Relaxed structures: Fm-3m Al(100) on P63mc ZnO(10-10)

11 cells of Al(100) on 5 of ZnO(10-10), with [01-3] along [1-21-3]; the film is strained by −0.8% and −2.6% in the plane and +2.1% along its normal. The learned potential PET-MAD placed the film on the substrate, for up to three pairs of terminations. DFT then relaxed up to 6 Å on each side of the interface, with the rest of the substrate held and the rest of the film rigid, and the same atoms of each slab alone.

The interface (Al66O80Zn80), relaxed in r2SCAN+rVV10:
226
Lattice="3.232 5.2019 0 -12.9282 5.2019 0 0 0 46.08" pbc="T T F"
O -4.851 3.217 6.627
O -1.619 3.217 6.627
O 1.613 3.217 6.627
O -8.083 8.418 6.627
O -4.851 8.418 6.627
Zn -11.319 5.027 6.951
Zn -8.087 5.027 6.951
Zn -4.855 5.027 6.951
Zn -1.623 5.027 6.951
Zn 1.609 5.027 6.951
Zn -6.467 2.608 7.429
Zn -3.235 2.608 7.429
Zn -0.003 2.608 7.429
Zn -9.699 7.81 7.429
Zn -6.467 7.81 7.429
O -0.007 0.644 7.556
O -9.703 5.846 7.556
O -6.471 5.846 7.556
O -3.239 5.846 7.556
O -0.007 5.846 7.556
O -6.465 3.235 9.385
O -3.233 3.235 9.385
O -0.001 3.235 9.385
O -9.697 8.436 9.385
O -6.465 8.436 9.385
Zn -9.698 5.194 9.458
Zn -6.465 5.194 9.458
Zn -3.233 5.194 9.458
Zn -0.001 5.194 9.458
Zn -9.698 10.396 9.458
Zn -4.849 2.624 10.303
Zn -1.617 2.625 10.303
Zn 1.615 2.624 10.303
O -11.313 5.846 10.334
O -8.081 5.846 10.334
O -4.849 5.846 10.334
O -1.617 5.846 10.334
O 1.615 5.846 10.334
Zn -8.081 7.826 10.303
Zn -4.849 7.826 10.303
O -4.848 3.228 12.188
O -1.616 3.228 12.188
O 1.616 3.228 12.188
Zn -11.312 5.204 12.188
Zn -8.08 5.204 12.188
Zn -4.848 5.204 12.188
Zn -1.616 5.204 12.188
Zn 1.616 5.204 12.188
O -8.08 8.43 12.188
O -4.848 8.43 12.188
O 0 0.627 13.121
Zn -6.464 2.603 13.121
Zn -3.232 2.603 13.121
Zn 0 2.603 13.121
O -9.696 5.829 13.121
O -6.464 5.829 13.121
O -3.232 5.829 13.121
O 0 5.829 13.121
Zn -9.696 7.805 13.121
Zn -6.464 7.805 13.121
Zn 0 0.002 14.987
O -6.464 3.228 14.987
O -3.232 3.228 14.987
O 0 3.228 14.987
Zn -9.696 5.204 14.987
Zn -6.464 5.204 14.987
Zn -3.232 5.204 14.987
Zn 0 5.204 14.987
O -9.696 8.43 14.987
O -6.464 8.43 14.987
Zn -4.848 2.603 15.92
Zn -1.616 2.603 15.92
Zn 1.616 2.603 15.92
O -11.312 5.829 15.92
O -8.08 5.829 15.92
O -4.848 5.829 15.92
O -1.616 5.829 15.92
O 1.616 5.829 15.92
Zn -8.08 7.805 15.92
Zn -4.848 7.805 15.92
O -4.848 3.228 17.787
O -1.616 3.228 17.787
O 1.616 3.228 17.787
Zn -11.312 5.204 17.787
Zn -8.08 5.204 17.787
Zn -4.848 5.204 17.787
Zn -1.616 5.204 17.787
Zn 1.616 5.204 17.787
O -8.08 8.43 17.787
O -4.848 8.43 17.787
O 0 0.627 18.72
Zn -6.464 2.603 18.72
Zn -3.232 2.603 18.72
Zn 0 2.603 18.72
O -9.696 5.829 18.72
O -6.464 5.829 18.72
O -3.232 5.829 18.72
O 0 5.829 18.72
Zn -9.696 7.805 18.72
Zn -6.464 7.805 18.72
Zn 0 0.002 20.586
O -6.464 3.228 20.586
O -3.232 3.228 20.586
O 0 3.228 20.586
Zn -9.696 5.204 20.586
Zn -6.464 5.204 20.586
Zn -3.232 5.204 20.586
Zn 0 5.204 20.586
O -9.696 8.43 20.586
O -6.464 8.43 20.586
Zn -4.848 2.603 21.519
Zn -1.616 2.603 21.519
Zn 1.616 2.603 21.519
O -11.312 5.829 21.519
O -8.08 5.829 21.519
O -4.848 5.829 21.519
O -1.616 5.829 21.519
O 1.616 5.829 21.519
Zn -8.08 7.805 21.519
Zn -4.848 7.805 21.519
O -4.867 3.232 23.38
O -1.618 3.219 23.375
O 1.642 3.215 23.387
Zn -11.288 5.186 23.372
Zn -8.096 5.2 23.387
Zn -4.888 5.204 23.373
Zn -1.618 5.184 23.351
Zn 1.623 5.184 23.363
O -8.067 8.415 23.391
O -4.87 8.427 23.389
O 0.008 0.629 24.28
Zn -3.244 2.572 24.253
Zn 0.009 2.597 24.27
O -3.239 5.816 24.272
O -0.004 5.807 24.294
Zn -9.677 7.767 24.308
Zn -3.249 7.79 24.286
O -9.7 5.792 24.396
O -6.487 5.818 24.367
Zn -6.467 7.804 24.352
O -3.223 3.159 26.121
O -0.017 3.249 26.12
Zn -3.196 5.13 26.067
Zn -12.886 5.218 26.11
Zn -0.041 5.221 26.143
O -9.631 8.453 26.146
O -6.5 3.163 26.161
Zn -6.522 5.139 26.198
O -6.449 8.41 26.232
Zn -9.74 5.202 26.276
Zn -1.601 2.644 27.143
Zn 1.637 2.879 27.146
O -4.809 5.642 27.095
O -1.654 5.84 27.112
O 1.617 5.771 27.09
O -11.383 5.989 27.127
Zn -4.847 2.696 27.196
Zn -4.836 7.758 27.215
O -8.092 5.814 27.252
Zn -8.066 7.902 27.281
Al -4.535 4.951 28.777
Al 1.674 5.399 28.877
Al -1.806 5.693 28.925
Al -11.77 6.208 28.91
Al -8.101 5.547 29.054
Al -0.273 3.403 29.328
Al -3.022 2.644 29.357
Al -6.514 3.093 29.383
Al -9.767 8.157 29.387
Al -7.237 9.219 29.481
Al -5.767 7.131 29.576
Al -0.032 5.6 31.156
Al -10.051 6.085 31.236
Al -0.922 1.739 31.314
Al -6.171 5.077 31.271
Al -3.801 6.477 31.318
Al -4.724 2.747 31.43
Al 1.417 3.233 31.441
Al -8.519 3.765 31.426
Al -2.333 4.187 31.384
Al -7.722 7.403 31.415
Al -9.151 9.854 31.359
Al -2.805 2.253 33.375
Al -6.642 3.206 33.404
Al -0.479 3.697 33.386
Al -4.297 4.637 33.377
Al 1.859 5.111 33.381
Al -8.107 5.58 33.408
Al -1.912 6.056 33.384
Al -11.922 6.526 33.371
Al -5.753 6.992 33.365
Al -9.582 7.941 33.405
Al -7.234 9.372 33.375
Al -0.91 1.796 35.406
Al -4.73 2.742 35.406
Al 1.441 3.215 35.406
Al -8.549 3.688 35.406
Al -2.379 4.16 35.406
Al -6.199 5.106 35.406
Al -0.029 5.579 35.406
Al -10.018 6.052 35.406
Al -3.848 6.525 35.406
Al -7.668 7.471 35.406
Al -9.137 9.835 35.406
Al -2.823 2.268 37.449
Al -6.643 3.214 37.449
Al -0.472 3.687 37.449
Al -4.292 4.632 37.449
Al 1.878 5.105 37.449
Al -8.112 5.578 37.449
Al -1.941 6.051 37.449
Al -11.931 6.524 37.449
Al -5.761 6.997 37.449
Al -9.581 7.943 37.449
Al -7.23 9.361 37.449
Al -0.912 1.794 39.503
Al -4.731 2.739 39.503
Al 1.439 3.212 39.503
Al -8.551 3.685 39.503
Al -2.381 4.158 39.503
Al -6.201 5.104 39.503
Al -0.03 5.577 39.503
Al -10.02 6.05 39.503
Al -3.85 6.523 39.503
Al -7.67 7.468 39.503
Al -9.139 9.833 39.503

The strained slab of Fm-3m Al(100) alone (Al66), relaxed in r2SCAN+rVV10:
66
Lattice="3.232 5.2019 0 -12.9282 5.2019 0 0 0 24" pbc="T T F"
Al -2.826 2.249 6.956
Al -6.646 3.195 6.956
Al -0.475 3.668 6.956
Al -4.295 4.614 6.956
Al 1.875 5.087 6.956
Al -8.115 5.559 6.956
Al -1.945 6.032 6.956
Al -11.935 6.505 6.956
Al -5.764 6.978 6.956
Al -9.584 7.924 6.956
Al -7.233 9.343 6.956
Al -0.916 1.776 8.998
Al -4.736 2.722 8.998
Al 1.434 3.195 8.998
Al -8.556 3.668 8.998
Al -2.385 4.141 8.998
Al -6.205 5.087 8.998
Al -0.035 5.559 8.998
Al -10.025 6.032 8.998
Al -3.854 6.505 8.998
Al -7.674 7.451 8.998
Al -9.143 9.816 8.998
Al -2.826 2.249 11.011
Al -6.646 3.195 11.011
Al -0.475 3.668 11.011
Al -4.295 4.614 11.011
Al 1.875 5.087 11.011
Al -8.115 5.559 11.011
Al -1.944 6.032 11.011
Al -11.934 6.505 11.011
Al -5.764 6.978 11.011
Al -9.584 7.924 11.011
Al -7.233 9.343 11.011
Al -0.916 1.776 13.02
Al -4.735 2.722 13.02
Al 1.435 3.195 13.02
Al -8.555 3.668 13.02
Al -2.385 4.141 13.02
Al -6.205 5.087 13.02
Al -0.034 5.56 13.02
Al -10.024 6.032 13.02
Al -3.854 6.505 13.02
Al -7.674 7.451 13.02
Al -9.143 9.816 13.02
Al -2.829 2.248 15.063
Al -6.648 3.194 15.063
Al -0.478 3.667 15.063
Al -4.298 4.613 15.063
Al 1.872 5.086 15.063
Al -8.118 5.559 15.063
Al -1.947 6.032 15.063
Al -11.937 6.505 15.063
Al -5.767 6.977 15.063
Al -9.587 7.923 15.063
Al -7.236 9.342 15.063
Al -0.918 1.774 17.117
Al -4.737 2.72 17.117
Al 1.433 3.193 17.117
Al -8.557 3.666 17.117
Al -2.387 4.139 17.117
Al -6.206 5.084 17.117
Al -0.036 5.557 17.117
Al -10.026 6.03 17.117
Al -3.856 6.503 17.117
Al -7.675 7.449 17.117
Al -9.145 9.813 17.117
